Relaxed surfaces of Pd2NbAl (Fm-3m)

Miller indices refer to the conventional cell with roughly a = 6.2 Å. A slab's termination, or an adsorbate's site, needn't be the most stable one. Unless it was free, the lattice is the bulk crystal's, which may come from another functional.

A (110) slab (7 Al, 7 Nb and 14 Pd atoms), relaxed in r2SCAN with the first 12 atoms held:
28
Lattice="4.4603 0 0 0 6.3078 0 0 0 28.1609" pbc="T T F"
Nb 0 0 11.85
Pd 2.23 1.577 11.85
Al 0 3.154 11.85
Pd 2.23 4.731 11.85
Al 2.23 0 14.08
Pd 0 1.577 14.08
Nb 2.23 3.154 14.08
Pd 0 4.731 14.08
Nb 0 0 16.311
Pd 2.23 1.577 16.311
Al 0 3.154 16.311
Pd 2.23 4.731 16.311
Nb 0 0 7.36
Pd 2.23 1.545 7.526
Al 0 3.154 7.511
Pd 2.23 4.763 7.526
Al 2.23 0 9.63
Pd 0 1.488 9.566
Nb 2.23 3.154 9.625
Pd 0 4.819 9.566
Al 2.23 0 18.531
Nb 2.23 3.154 18.536
Pd 0 1.488 18.595
Pd 0 4.819 18.595
Pd 2.23 1.545 20.635
Pd 2.23 4.763 20.635
Al 0 3.154 20.65
Nb 0 0 20.801

A (111) slab (8 Al, 8 Nb and 16 Pd atoms), relaxed in r2SCAN with the first 14 atoms held:
32
Lattice="4.4603 0 0 0 7.7255 0 0 0 29.3473" pbc="T T F"
Pd 0 0 11.942
Pd 2.23 3.863 11.942
Nb 0 2.575 12.853
Nb 2.23 6.438 12.853
Pd 2.23 1.288 13.763
Pd 0 5.15 13.763
Al 0 0 14.674
Al 2.23 3.863 14.674
Pd 0 2.575 15.584
Pd 2.23 6.438 15.584
Nb 2.23 1.288 16.495
Nb 0 5.15 16.495
Pd 0 0 17.405
Pd 2.23 3.863 17.405
Al 0 2.617 7.76
Pd 2.23 1.391 8.52
Pd 0 5.133 8.579
Nb 0 0.022 9.159
Nb 2.23 3.891 9.168
Pd 2.23 6.511 9.9
Pd 0 2.463 10.338
Al 2.23 1.234 11.08
Al 0 5.166 11.071
Al 0 2.628 18.268
Al 2.23 6.422 18.276
Pd 2.23 1.4 19.01
Pd 0 5.077 19.447
Nb 2.23 3.84 20.189
Nb 0 7.697 20.179
Pd 0 2.471 20.827
Pd 2.23 6.455 20.768
Al 2.23 1.245 21.587

A (331) slab (8 Al, 8 Nb and 16 Pd atoms), relaxed in r2SCAN with the first 12 atoms held:
32
Lattice="4.4603 0 0 2.2302 9.721 0 0 0 25.9951" pbc="T T F"
Nb 4.46 7.163 11.008
Pd 2.23 5.628 11.37
Al 4.46 4.093 11.731
Pd 2.23 2.558 12.093
Nb 4.46 1.023 12.455
Pd 4.46 9.209 12.817
Al 2.23 7.674 13.178
Pd 4.46 6.14 13.54
Nb 2.23 4.605 13.902
Pd 4.46 3.07 14.264
Al 2.23 1.535 14.626
Pd 0 0 14.987
Al 4.46 2.948 7.763
Pd 2.23 1.502 8.017
Nb 2.23 9.686 8.118
Pd 4.46 8.244 8.583
Al 2.23 6.719 8.888
Pd 4.46 5.225 9.118
Nb 2.23 3.698 9.442
Pd 4.46 1.818 10.05
Al 2.23 0.466 10.34
Pd 2.23 8.696 10.684
Pd 2.23 6.683 15.459
Nb 4.46 8.18 15.673
Al 4.46 5.112 15.933
Nb 4.46 2.246 16.759
Pd 2.23 3.62 16.931
Pd 2.23 0.705 17.09
Al 2.23 9.012 17.537
Nb 2.23 6.147 17.863
Pd 4.46 7.687 18.219
Pd 4.46 4.761 18.296

A (100) slab (10 Al, 10 Nb and 20 Pd atoms), relaxed in r2SCAN with the first 20 atoms held:
40
Lattice="4.4603 0 0 0 8.9206 0 0 0 30.5496" pbc="T T F"
Pd 2.23 0 12.121
Pd 0 2.23 12.121
Pd 2.23 4.46 12.121
Pd 0 6.69 12.121
Nb 0 0 13.698
Al 2.23 2.23 13.698
Nb 0 4.46 13.698
Al 2.23 6.69 13.698
Pd 2.23 0 15.275
Pd 0 2.23 15.275
Pd 2.23 4.46 15.275
Pd 0 6.69 15.275
Al 0 0 16.852
Nb 2.23 2.23 16.852
Al 0 4.46 16.852
Nb 2.23 6.69 16.852
Pd 2.23 0 18.429
Pd 0 2.23 18.429
Pd 2.23 4.46 18.429
Pd 0 6.69 18.429
Al 2.23 5.974 7.356
Pd 0 4.729 7.486
Nb 0 6.922 8.795
Pd 2.23 0.019 8.961
Pd 0 2.272 9.053
Pd 2.23 4.291 9.193
Nb 2.23 6.724 10.429
Nb 2.23 2.124 10.494
Al 0 4.506 10.49
Al 0 0.087 10.572
Al 2.23 2.317 19.978
Nb 0 0.034 20.124
Nb 0 4.355 20.052
Al 2.23 6.74 20.059
Pd 0 6.521 21.357
Pd 2.23 4.504 21.493
Pd 0 2.252 21.588
Nb 2.23 0.23 21.755
Pd 2.23 6.957 23.065
Al 0 8.2 23.195

A (221) slab (10 Al, 10 Nb and 20 Pd atoms), relaxed in r2SCAN with the first 14 atoms held:
40
Lattice="4.4603 0 0 0 13.3809 0 0 0 25.293" pbc="T T F"
Al 0 4.46 11.07
Nb 2.23 11.151 11.07
Pd 2.23 2.974 11.595
Pd 0 9.664 11.595
Nb 0 1.487 12.121
Al 2.23 8.177 12.121
Pd 2.23 0 12.647
Pd 0 6.69 12.647
Nb 2.23 5.204 13.172
Al 0 11.894 13.172
Pd 0 3.717 13.698
Pd 2.23 10.407 13.698
Al 2.23 2.23 14.223
Nb 0 8.921 14.223
Pd 2.23 1.047 7.768
Al 2.23 6.501 8.254
Pd 2.23 11.528 8.331
Nb 0 13.078 8.272
Pd 0 5.161 8.636
Nb 2.23 3.632 8.992
Pd 0 2.254 9.083
Al 0 10.345 9.053
Pd 2.23 8.89 9.462
Nb 0 7.454 9.864
Al 2.23 0.746 10.146
Pd 2.23 5.865 10.761
Pd 0 12.683 10.751
Pd 0 0.826 14.532
Pd 2.23 7.388 14.543
Al 0 5.945 15.147
Nb 2.23 12.617 15.429
Pd 0 11.181 15.831
Pd 2.23 4.436 16.21
Al 2.23 9.726 16.24
Nb 0 3.058 16.301
Pd 2.23 1.53 16.657
Al 0 0.189 17.039
Nb 2.23 6.994 17.021
Pd 0 8.544 16.962
Pd 0 5.644 17.525

A (211) slab (8 Al, 8 Nb and 16 Pd atoms), relaxed in r2SCAN with the first 16 atoms held:
32
Lattice="4.4603 0 0 0 10.9255 0 0 0 23.7931" pbc="T T F"
Al 2.23 1.821 9.965
Pd 2.23 4.552 9.965
Nb 2.23 7.284 9.965
Pd 2.23 10.015 9.965
Pd 0 0.91 11.253
Nb 0 3.642 11.253
Pd 0 6.373 11.253
Al 0 9.105 11.253
Nb 2.23 0 12.54
Pd 2.23 2.731 12.54
Al 2.23 5.463 12.54
Pd 2.23 8.194 12.54
Al 0 1.821 13.828
Pd 0 4.552 13.828
Nb 0 7.284 13.828
Pd 0 10.015 13.828
Pd 2.23 6.562 7.549
Pd 2.23 1.019 7.621
Nb 2.23 3.763 7.571
Al 2.23 9.24 7.55
Pd 0 2.724 8.375
Nb 0 0.017 8.578
Al 0 5.523 8.564
Pd 0 8.266 8.676
Pd 2.23 6.301 15.117
Nb 2.23 3.625 15.215
Al 2.23 9.044 15.229
Pd 2.23 0.918 15.419
Pd 0 2.623 16.172
Al 0 5.327 16.243
Pd 0 8.005 16.244
Nb 0 10.804 16.222
